Relaxed structures: R-3m Bi3Se4(0001) on R-3 CaSnO3(0001)

7 cells of Bi3Se4(0001) on 4 of CaSnO3(0001), with [5-4-10] along [1-210]; the film is strained by −3.9% and −3.9% in the plane and +6.1% along its normal. The learned potential PET-MAD placed the film on the substrate, for up to three pairs of terminations. DFT then relaxed up to 6 Å on each side of the interface, with the rest of the substrate held and the rest of the film rigid, and the same atoms of each slab alone.

The interface (21 Bi, 32 Ca, 96 O, 28 Se and 32 Sn atoms), relaxed in r2SCAN+rVV10:
209
Lattice="11.0071 0 0 -5.5036 9.5325 0 0 0 46.08" pbc="T T F"
Ca 0.001 -0.001 6.868
Ca 5.504 -0.001 6.868
Ca -2.751 4.766 6.868
Ca 2.753 4.766 6.868
O 3.435 0.041 7.536
O 8.938 0.041 7.536
O 1.07 1.768 7.538
O 6.574 1.768 7.538
O 3.75 2.955 7.538
O 9.254 2.955 7.538
O 0.683 4.807 7.536
O 6.187 4.807 7.536
O -1.681 6.534 7.538
O 3.822 6.534 7.538
O 0.999 7.722 7.538
O 6.502 7.722 7.538
Sn 0.001 3.176 8.56
Sn 5.505 3.176 8.56
Sn -2.751 7.942 8.56
Sn 2.753 7.942 8.56
Sn 2.752 1.588 8.774
Sn 8.256 1.588 8.774
Sn 0.001 6.354 8.774
Sn 5.504 6.354 8.774
O -0.977 1.83 9.844
O 4.527 1.83 9.844
O 1.655 3.001 9.846
O 7.159 3.001 9.846
O -0.673 4.697 9.847
O 4.83 4.697 9.847
O -3.729 6.596 9.844
O 1.775 6.596 9.844
O -1.096 7.768 9.846
O 4.407 7.768 9.846
O -3.425 9.463 9.847
O 2.079 9.463 9.847
Ca -2.751 4.765 10.795
Ca 2.753 4.765 10.795
Ca -5.502 9.531 10.795
Ca 0.001 9.531 10.795
Ca 0 3.178 11.673
Ca 5.504 3.178 11.673
Ca -2.752 7.944 11.673
Ca 2.752 7.944 11.673
O 3.876 0.171 12.61
O 9.379 0.171 12.61
O 0.962 1.324 12.61
O 6.465 1.324 12.61
O 3.418 3.271 12.61
O 8.921 3.271 12.61
O 1.124 4.937 12.61
O 6.628 4.937 12.61
O -1.79 6.091 12.61
O 3.713 6.091 12.61
O 0.666 8.037 12.61
O 6.17 8.037 12.61
Sn 2.752 1.589 13.583
Sn 8.255 1.589 13.583
Sn 0 6.355 13.583
Sn 5.504 6.355 13.583
Sn 0 0 13.964
Sn 5.504 0 13.964
Sn -2.752 4.766 13.964
Sn 2.752 4.766 13.964
O 1.79 0.264 14.937
O 7.294 0.264 14.937
O 4.379 1.418 14.937
O 9.883 1.418 14.937
O 2.086 3.084 14.937
O 7.589 3.084 14.937
O -0.962 5.031 14.937
O 4.542 5.031 14.937
O 1.628 6.184 14.937
O 7.131 6.184 14.937
O -0.666 7.85 14.937
O 4.837 7.85 14.937
Ca 0 3.178 15.874
Ca 5.504 3.178 15.874
Ca -2.752 7.944 15.874
Ca 2.752 7.944 15.874
Ca 2.752 1.589 16.757
Ca 8.255 1.589 16.757
Ca 0 6.355 16.757
Ca 5.504 6.355 16.757
O 0.666 1.683 17.695
O 6.17 1.683 17.695
O -1.628 3.348 17.695
O 3.876 3.348 17.695
O 0.962 4.502 17.695
O 6.465 4.502 17.695
O -2.086 6.449 17.695
O 3.418 6.449 17.695
O -4.38 8.114 17.695
O 1.124 8.114 17.695
O -1.79 9.268 17.695
O 3.713 9.268 17.695
Sn 0 0 18.668
Sn 5.504 0 18.668
Sn -2.752 4.766 18.668
Sn 2.752 4.766 18.668
Sn 0 3.178 19.048
Sn 5.504 3.178 19.048
Sn -2.752 7.944 19.048
Sn 2.752 7.944 19.048
O -0.666 1.495 20.022
O 4.838 1.495 20.022
O 1.79 3.442 20.022
O 7.294 3.442 20.022
O -1.124 4.596 20.022
O 4.379 4.596 20.022
O -3.418 6.261 20.022
O 2.086 6.261 20.022
O -0.962 8.208 20.022
O 4.542 8.208 20.022
O -3.876 9.362 20.022
O 1.628 9.362 20.022
Ca 2.751 1.586 20.97
Ca 8.255 1.589 20.951
Ca -0.002 6.357 20.97
Ca 5.506 6.355 20.97
Ca -0.003 0.004 21.842
Ca 5.51 0.001 21.843
Ca 2.753 4.766 21.819
Ca 8.251 4.76 21.842
O 3.436 0.065 22.807
O 8.921 0.058 22.784
O 1.102 1.758 22.8
O 6.597 1.781 22.782
O 9.249 2.932 22.786
O 3.716 2.966 22.836
O 0.713 4.828 22.84
O 6.178 4.842 22.798
O -1.66 6.52 22.809
O 3.827 6.504 22.836
O 0.972 7.696 22.798
O 6.479 7.708 22.808
Sn 0.001 3.164 23.882
Sn 5.513 3.184 23.88
Sn -2.752 7.942 23.883
Sn 2.74 7.95 23.88
Sn 2.755 1.578 24.097
Sn 8.254 1.59 24.064
Sn -0.008 6.357 24.097
Sn 5.508 6.361 24.098
O -1.012 1.799 25.097
O 4.513 1.817 25.11
O 1.652 2.934 25.144
O 7.202 2.995 25.095
O -0.675 4.715 25.116
O 4.879 4.727 25.14
O -3.753 6.592 25.124
O 1.719 6.634 25.142
O -1.084 7.751 25.125
O 4.422 7.764 25.113
O -3.419 9.483 25.124
O 2.058 9.507 25.091
Ca 2.747 4.765 25.582
Ca -2.75 4.773 25.778
Ca -5.496 9.531 25.778
Ca -0.007 9.526 25.781
Se 3.613 0.729 28.42
Se -0.353 2.08 28.376
Se 6.738 3.467 28.399
Se -1.156 6.142 28.409
Se 5.923 7.582 28.41
Se 1.978 8.9 28.378
Se 2.795 4.816 28.594
Bi 8.3 1.625 29.842
Bi 1.198 0.269 29.914
Bi 0.379 4.344 29.935
Bi 7.532 5.695 29.925
Bi 3.612 7.134 29.931
Bi -0.346 8.45 29.915
Bi 4.4 2.944 29.953
Se 5.941 1.162 31.986
Se 2.023 2.553 31.994
Se -1.96 3.916 31.976
Se 5.13 5.292 31.984
Se 1.207 6.619 31.993
Se -2.719 7.998 32.001
Se 4.379 9.377 31.987
Bi 3.578 0.73 33.715
Bi -0.353 2.092 33.715
Bi 6.723 3.454 33.715
Bi 2.792 4.816 33.715
Bi -1.139 6.177 33.715
Bi 5.937 7.539 33.715
Bi 2.006 8.901 33.715
Se 1.217 0.275 35.456
Se 8.293 1.637 35.456
Se 4.362 2.999 35.456
Se 0.431 4.361 35.456
Se 7.507 5.723 35.456
Se 3.576 7.084 35.456
Se -0.355 8.446 35.456
Bi 5.94 1.188 37.542
Bi 2.009 2.55 37.542
Bi -1.922 3.911 37.542
Bi 5.154 5.273 37.542
Bi 1.223 6.635 37.542
Bi -2.708 7.997 37.542
Bi 4.368 9.358 37.542
Se 3.576 0.734 39.053
Se -0.355 2.096 39.053
Se 6.721 3.458 39.053
Se 2.79 4.819 39.053
Se -1.141 6.181 39.053
Se 5.935 7.543 39.053
Se 2.003 8.905 39.053

The strained slab of R-3m Bi3Se4(0001) alone (21 Bi and 28 Se atoms), relaxed in r2SCAN+rVV10:
49
Lattice="11.0071 0 0 -5.5036 9.5325 0 0 0 24" pbc="T T F"
Se 3.578 0.721 6.718
Se -0.354 2.082 6.717
Se 6.723 3.444 6.718
Se 2.792 4.806 6.717
Se -1.139 6.167 6.72
Se 5.937 7.53 6.718
Se 2.006 8.891 6.718
Bi 1.222 0.26 8.195
Bi 8.298 1.621 8.195
Bi 4.367 2.983 8.195
Bi 0.436 4.344 8.195
Bi 7.512 5.706 8.195
Bi 3.581 7.068 8.195
Bi -0.35 8.431 8.195
Se 5.93 1.178 10.27
Se 1.998 2.54 10.27
Se -1.933 3.902 10.269
Se 5.143 5.263 10.27
Se 1.212 6.625 10.269
Se -2.719 7.987 10.269
Se 4.357 9.349 10.269
Bi 3.577 0.719 11.998
Bi -0.354 2.081 11.998
Bi 6.722 3.443 11.998
Bi 2.791 4.804 11.998
Bi -1.14 6.166 11.998
Bi 5.936 7.528 11.998
Bi 2.004 8.89 11.998
Se 1.216 0.264 13.739
Se 8.292 1.626 13.739
Se 4.361 2.988 13.739
Se 0.429 4.35 13.739
Se 7.506 5.711 13.739
Se 3.574 7.073 13.739
Se -0.357 8.435 13.739
Bi 5.939 1.177 15.825
Bi 2.008 2.538 15.825
Bi -1.924 3.9 15.825
Bi 5.152 5.262 15.825
Bi 1.221 6.624 15.825
Bi -2.71 7.986 15.825
Bi 4.366 9.347 15.825
Se 3.575 0.723 17.336
Se -0.357 2.085 17.336
Se 6.719 3.446 17.336
Se 2.788 4.808 17.336
Se -1.143 6.17 17.336
Se 5.933 7.532 17.336
Se 2.002 8.894 17.336
